Relaxed structures: amorphous Al55Sr21Si15La9 oxide

A learned potential made each cell by melting and quenching, and set its density. DFT then relaxed only the atoms.

A cell of the glass (Al17La3O47Si5Sr7), relaxed in r2SCAN:
79
Lattice="10.4017 0 0 0 10.4017 0 0 0 10.4017" pbc="T T T"
O 7.896 6.199 0.005
Al 5.203 9.529 0.057
O 4.322 5.36 0.464
O 2.536 1.838 0.735
O 8.738 0.835 0.885
Al 2.248 0.117 0.972
La 8.943 4.167 1.018
Al 6.91 0.941 1.196
O 3.801 9.67 1.342
O 6.993 2.95 1.374
O 6.317 9.635 1.565
O 10.213 6.835 1.867
Si 4.029 5.258 2.075
Sr 6.882 7.397 2.114
O 0.921 10.315 2.1
Al 9.864 0.86 2.323
O 10.25 2.596 2.303
O 2.445 5.186 2.357
O 4.591 3.816 2.597
Sr 1.944 7.615 2.784
Al 4.879 10.208 2.776
O 6.086 1.214 2.879
La 2.088 2.843 2.894
Al 6.084 2.99 2.919
O 8.37 5.337 2.941
O 4.678 6.515 2.942
Si 9.608 6.345 3.316
O 3.55 0.826 3.544
O 9.027 0.174 3.724
O 8.82 7.681 3.957
O 5.35 9.015 3.998
O 0.257 5.864 4.429
Al 4.72 7.482 4.545
O 6.532 3.223 4.578
Al 9.486 9.154 4.677
O 3.045 7.543 5.058
La 7.082 0.766 5.225
Al 3.33 1.162 5.239
O 0.753 9.164 5.171
O 2.016 2.335 5.31
O 5.702 6.795 5.807
O 4.843 1.627 6.04
Al 5.516 3.278 6.006
Sr 8.108 6.264 6.128
Al 2.193 8.678 6.053
O 8.472 9.355 6.111
O 4.325 4.458 6.317
O 3.136 10.184 6.369
Sr 1.807 4.696 6.468
O 8.76 1.855 6.648
Sr 0.474 0.728 6.898
Al 4.887 5.932 7.109
O 6.696 3.294 7.313
O 9.193 4.459 7.267
O 6.169 10.19 7.415
Si 8.327 3.139 7.555
Al 4.413 0.319 7.674
O 1.664 8.41 7.722
Al 7.751 9.445 7.738
O 3.457 6.295 7.999
O 7.884 7.748 8.291
O 6.15 5.782 8.369
O 3.539 1.674 8.49
O 9.001 10.158 8.759
O 3.978 9.322 8.957
Si 2.495 8.577 9.122
O 0.543 1.804 9.154
O 8.367 2.72 9.19
O 2.295 4.142 9.282
Si 6.895 6.878 9.302
Al 2.208 2.377 9.465
Sr 5.493 3.144 9.547
Al 9.321 1.253 9.593
Al 3.069 5.698 9.602
O 1.594 9.643 9.982
O 2.264 7.238 10.082
O 5.946 7.919 10.095
Sr 9.963 8.071 10.063
O 5.857 0.81 10.154

A cell of the glass (Al19La3O50Si5Sr7), relaxed in r2SCAN:
84
Lattice="10.5753 0 0 0 10.5753 0 0 0 10.5753" pbc="T T T"
Sr 2.89 4.573 0.151
O 0.943 2.84 0.414
O 9.727 0.363 0.464
Al 0.795 1.062 0.547
O 5.306 3.93 0.684
Al 10.119 3.819 0.787
O 10.296 5.605 0.841
O 1.611 7.488 0.993
O 4.526 8.49 0.99
O 7.238 9.675 0.965
O 9.67 8.213 1.255
Al 8.895 9.801 1.502
Si 0.164 7.007 1.567
Sr 3.974 0.548 1.683
Al 3.097 7.797 1.864
Al 6.134 8.709 1.906
O 1.544 0.52 2.03
O 6.347 1.933 2.108
Si 5.446 3.325 2.17
O 3.645 6.197 2.303
O 9.704 3.494 2.481
O 6.517 7.087 2.485
O 3.94 2.883 2.703
O 5.662 9.899 3.135
O 8.484 10.52 3.125
O 6.04 4.488 3.2
Al 5.178 6.105 3.153
O 0.088 6.686 3.167
O 2.785 8.869 3.233
Al 6.803 0.666 3.345
La 8.492 5.666 3.342
Al 1.721 10.316 3.559
Si 10.328 3.14 3.978
O 1.344 3.516 4.125
Al 2.948 2.688 4.182
O 0.402 9.551 4.389
Al 9.586 0.016 4.531
O 2.721 0.919 4.461
O 10.283 1.621 4.523
O 4.759 6.756 4.709
O 6.362 1.399 4.847
La 1.936 7.126 4.819
O 9.225 3.996 4.852
O 7.616 6.249 5.48
O 3.716 3.265 5.634
Sr 4.637 9.964 5.6
O 8.541 10.538 5.905
Al 5.924 6.695 6.003
La 7.005 3.149 6.052
O 10.541 6.137 6.379
O 2.815 8.149 6.551
Sr 1.432 1.695 6.748
O 2.443 5.477 6.829
Al 8.806 6.206 6.826
O 6.091 8.241 6.82
Al 3.851 4.392 6.935
O 5.425 5.216 6.89
Si 9.004 0.357 7.392
Si 0.956 5.554 7.537
O 3.592 0.82 7.575
O 8.938 2.014 7.643
O 10.539 10.542 7.631
O 8.312 4.735 7.686
O 8.707 7.557 7.902
O 0.436 4.119 8.099
Al 2.908 7.367 8.124
Al 7.255 8.494 8.138
O 6.191 2.53 8.162
O 7.945 10.16 8.413
Al 4.562 2.053 8.495
O 3.649 3.554 8.487
Al 9.343 3.552 8.459
O 1.273 6.74 8.627
O 3.53 8.854 9.024
Al 3.248 10.568 9.106
Sr 6.299 5.044 9.263
O 3.982 6.427 9.279
Sr 10.526 8.843 9.317
O 6.415 7.781 9.514
O 1.741 0.242 9.882
O 4.535 0.957 9.931
Al 4.756 7.906 9.874
O 8.878 3.467 10.149
Sr 7.32 1.322 10.181

A cell of the glass (Al17La3O47Si5Sr7), relaxed in r2SCAN:
79
Lattice="10.4017 0 0 0 10.4017 0 0 0 10.4017" pbc="T T T"
O 7.534 1.964 0.07
Al 6.642 9.223 0.172
O 9.983 4.309 0.543
O 5.638 7.81 0.547
O 10.152 0.039 0.632
Si 1.408 10.282 0.642
Al 1.067 5.133 0.946
Al 8.564 0.798 1.064
O 2.502 4.028 1.121
O 2.13 1.206 1.295
Al 6.188 6.299 1.253
O 2.007 9.03 1.492
O 7.5 9.907 1.536
Sr 7.992 4.065 1.977
Sr 4.32 10.04 2.04
Al 2.401 2.65 2.197
O 5.466 5.056 2.263
O 7.553 6.606 2.387
O 8.852 1.718 2.575
O 0.814 5.718 2.603
Sr 0.152 8.142 3.092
O 0.924 3.059 3.157
O 3.596 2.554 3.442
O 5.779 8.348 3.437
Al 10.235 1.717 3.642
Si 7.143 7.475 3.723
Si 0.628 4.62 3.794
O 0.508 0.16 3.928
O 9.405 4.469 4.031
O 8.385 8.396 4.13
Sr 7.446 0.167 4.155
O 5.074 0.416 4.262
La 4.661 4.738 4.337
Al 3.963 1.595 4.878
O 1.742 4.866 4.92
O 1.909 8.375 4.981
O 3.692 6.545 5.097
O 6.686 6.568 5.069
O 9.647 2.17 5.274
La 4.349 8.714 5.279
Al 1.381 9.999 5.341
Al 8.62 3.638 5.37
O 6.984 3.07 5.46
O 2.832 0.523 5.687
O 0.149 6.636 5.697
Al 1.978 6.622 5.697
O 4.42 2.77 6.112
O 8.189 0.278 6.581
Al 9.671 1.108 6.722
O 8.783 4.742 6.679
Al 6.883 7.264 6.713
O 6.133 8.881 6.785
O 0.493 10.271 6.804
Al 5.98 2.736 6.897
Si 9.576 6.158 6.853
O 8.543 7.349 7.209
O 2.338 6.8 7.472
Al 6.995 10.129 7.68
O 5.949 6.443 7.905
O 6.11 1.271 7.956
Sr 2.217 1.628 8.036
O 10.065 2.116 8.065
O 6.344 3.876 8.223
O 10.306 5.819 8.277
Al 1.631 5.65 8.575
Sr 10.055 8.866 8.659
O 2.216 4.007 8.763
La 8.928 3.747 9.042
Si 5.924 5.27 8.986
O 7.657 9.417 9.145
O 1.839 10.025 9.489
Al 5.862 1.581 9.747
O 4.465 5.364 9.699
Sr 3.455 7.897 9.664
O 4.422 2.526 9.939
Al 3.472 3.952 10.014
O 6.989 5.394 10.249
O 1.666 6.324 10.218
O 5.333 10.381 10.282

A cell of the glass (Al19La3O50Si5Sr7), relaxed in r2SCAN:
84
Lattice="10.5753 0 0 0 10.5753 0 0 0 10.5753" pbc="T T T"
Al 0.998 1.901 0.013
O 7.476 4.153 0.188
Al 8.476 8.48 0.347
O 5.138 10.039 0.287
O 10.363 9.321 0.551
O 1.84 0.576 0.775
Sr 4.057 1.649 0.883
Al 2.067 6.582 0.958
Sr 8.279 1.691 1.109
O 7.806 9.873 1.172
O 0.006 2.715 1.263
O 8.843 7.02 1.295
O 2.386 8.212 1.328
Al 1.332 9.57 1.371
La 6.323 5.809 1.494
Al 6.147 9.944 1.72
O 3.366 5.722 1.767
O 0.573 6.061 1.92
O 5.633 8.402 2.418
O 6.031 0.991 2.516
O 5.107 3.747 2.536
Si 9.693 6.455 2.552
Al 0.705 2.673 2.878
O 2.374 3.121 2.87
O 8.704 5.161 2.891
Al 3.508 4.445 2.975
O 1.098 9.465 3.098
Al 5.931 2.517 3.432
O 7.719 2.87 3.666
Sr 2.443 7.477 3.811
O 6.206 6.312 3.866
O 9.746 7.33 3.91
O 0.721 1.284 3.983
Si 5.819 7.888 3.951
O 10.331 3.637 4.071
Si 8.768 4.07 4.134
Si 0.384 10.31 4.246
O 9.348 10.084 4.282
O 7.007 8.858 4.534
O 3.313 5.088 4.61
Al 8.704 8.495 4.75
O 4.472 8.069 4.807
O 5.257 2.272 5.003
Sr 7.502 0.765 5.276
Sr 1.857 3.188 5.557
O 8.361 4.599 5.604
O 0.94 9.638 5.648
La 5.23 5.272 6.184
O 3.151 0.508 6.496
Al 4.492 1.661 6.479
O 8.772 8.314 6.477
Al 1.5 0.166 6.935
Sr 4.573 8.996 6.943
O 0.611 1.653 6.987
O 5.788 0.715 7.111
O 6.279 7.01 7.111
O 3.776 3.084 7.202
O 2.492 7.322 7.294
Al 8.341 4.674 7.391
La 0.178 7.687 7.448
O 8.506 0.809 7.483
O 6.751 4.086 7.856
Al 7.696 7.782 7.881
Al 9.786 1.893 7.981
O 8.814 6.232 8.138
O 9.511 3.604 8.167
Al 6.996 0.468 8.348
O 0.962 9.735 8.32
O 3.69 5.322 8.431
O 6.599 9.28 8.513
Si 3.044 6.764 8.725
Al 3.495 3.62 8.873
O 9.046 8.688 9.152
O 4.145 7.832 9.259
Al 6.539 3.35 9.462
Al 10.281 9.973 9.514
O 10.199 1.192 9.623
O 7.014 1.646 9.625
O 2.11 2.937 9.741
O 1.762 6.494 9.763
O 4.851 3.314 9.91
Al 5.572 8.658 9.888
Sr 9.756 4.935 10.282
O 6.832 7.584 10.478

A cell of the glass (Al19La3O50Si5Sr7), relaxed in r2SCAN:
84
Lattice="10.5753 0 0 0 10.5753 0 0 0 10.5753" pbc="T T T"
O 6.587 3.013 0.015
O 1.868 5.503 0.033
O 4.59 6.159 0.064
O 2.291 7.839 0.31
O 4.992 8.936 0.487
O 7.291 6.832 0.697
O 10.117 7.315 0.779
Al 3.276 9.202 0.773
O 10.444 3.918 1.071
Al 1.218 6.717 1.195
La 6.619 0.934 1.287
O 9.054 1.372 1.518
Sr 4.776 4.082 1.626
La 0.021 10.134 1.647
O 3.762 1.621 1.658
Al 8.483 7.359 1.824
Al 10.172 2.577 2.119
O 2.487 9.902 2.165
O 8.268 9.114 2.258
O 1.026 1.633 2.492
Al 2.598 0.958 2.843
O 1.399 6.92 2.861
O 6.274 2.694 3.006
O 8.567 6.452 3.26
O 9.279 3.074 3.639
O 3.427 3.839 3.845
Si 8.419 9.723 3.798
O 7.527 0.525 3.944
O 9.992 10.113 3.93
Al 7.655 2.313 3.957
Al 1.433 7.28 4.519
O 2.894 0.728 4.626
O 0.869 4.044 4.874
Al 8.741 6.858 4.933
O 8.112 8.614 4.918
Si 2.466 4.41 4.961
Si 9.869 3.696 5.055
Sr 4.91 2.235 5.216
O 2.329 8.677 5.173
O 2.48 6.011 5.286
O 10.464 7.28 5.399
O 9.025 4.995 5.54
O 7.255 3.011 5.552
Si 2.946 10.073 5.725
O 9.728 2.55 6.169
O 4.473 9.89 6.213
Sr 10.164 9.569 6.292
O 2.948 3.693 6.432
Al 7.228 4.721 6.431
O 7.433 6.568 6.386
Sr 4.478 7.311 6.421
O 5.31 4.881 6.489
O 2.035 10.378 7.13
Al 8.131 2.299 7.201
Sr 0.526 5.884 7.384
Si 4.047 4.461 7.467
O 6.524 1.541 7.694
Sr 0.932 2.12 7.836
O 8.193 9.177 7.764
O 7.705 3.909 7.921
Al 7.725 7.487 7.903
O 9.229 1.152 8.1
O 3.209 5.699 8.091
O 0.791 8.159 8.455
La 5.505 9.956 8.499
O 4.528 3.452 8.561
O 3.529 8.181 8.578
Al 2.159 9.252 8.614
O 9.079 6.777 8.768
O 6.209 7.589 8.769
O 0.136 4.101 8.862
Al 8.616 10.392 9.008
Al 5.878 2.489 9.075
Al 10.057 7.951 9.634
Al 3.173 6.615 9.708
O 4.791 1.21 9.775
O 9.839 9.642 10.003
O 2.566 10.337 10.03
O 7.208 10.51 9.96
O 2.046 2.556 10.076
Sr 8.468 4.626 10.122
Al 1.036 3.961 10.338
Al 3.232 1.402 10.534
Al 5.819 7.394 10.53

A cell of the glass (Al17La3O47Si5Sr7), relaxed in r2SCAN:
79
Lattice="10.4017 0 0 0 10.4017 0 0 0 10.4017" pbc="T T T"
O 7.147 3.659 0.225
Sr 2.71 9.675 0.471
Si 3.417 3.06 0.584
O 9.212 7.365 0.662
Al 10.097 8.896 0.71
O 0.743 1.266 1.008
Al 8.69 3.642 0.972
O 3.865 1.635 1.221
O 8.861 9.935 1.422
O 6.796 6.816 1.562
O 2.859 4.112 1.678
La 1.158 6.147 1.652
O 9.033 5.148 1.842
O 1.023 8.448 1.809
Si 8.384 6.651 1.887
Al 9.689 0.945 1.996
O 8.996 2.508 2.218
La 5.077 5.357 2.603
O 4.159 9.553 2.593
Al 4.356 0.903 2.789
Sr 6.913 9.218 2.994
O 6.049 1.114 3.09
Sr 1.4 2.786 3.238
O 3.14 6.734 3.224
O 8.731 7.276 3.325
O 6.589 4.073 3.447
O 10.161 0.601 3.656
Al 3.774 8.32 3.8
O 0.913 5.303 3.927
O 3.42 1.723 4.005
Al 6.571 2.445 4.049
O 5.345 7.726 4.43
Sr 0.063 8.722 4.381
O 3.597 4.434 4.609
Sr 8.853 4.776 4.614
Al 2.452 5.755 4.646
O 2.514 8.847 4.841
O 7.973 2.116 5.006
Al 9.551 1.425 5.064
Al 3.848 2.846 5.284
O 0.367 2.576 5.458
O 5.554 2.564 5.59
O 7.49 8.992 5.615
Al 6.376 7.61 5.868
O 7.344 6.189 6.073
O 9.399 0.238 6.329
O 2.525 6.505 6.263
Al 2.273 8.276 6.465
Al 6.941 2.435 6.765
O 2.92 2.598 6.766
Si 7.975 9.976 6.819
O 0.679 8.742 6.868
Al 1.148 2.58 7.011
O 8.077 3.716 6.979
O 6.86 0.689 7.122
Al 7.639 5.277 7.53
O 5.673 7.89 7.472
O 3.355 9.107 7.561
O 0.832 4.139 7.723
Sr 4.469 0.908 7.93
Al 10.363 9.835 8.033
O 0.618 1.311 8.242
O 8.566 9.318 8.182
O 5.931 2.74 8.34
La 2.943 5.148 8.302
Si 4.45 8.312 8.482
O 8.899 5.863 8.579
O 6.245 5.287 8.676
Al 10.276 4.905 8.979
O 3.764 7.078 9.251
Si 6.081 3.877 9.467
Sr 7.294 7.661 9.492
O 4.97 9.416 9.541
O 0.49 9.404 9.66
O 2.411 2.743 9.751
O 1.231 5.694 9.791
Al 0.728 2.113 9.867
O 9.951 3.47 10.087
O 4.62 3.961 10.277
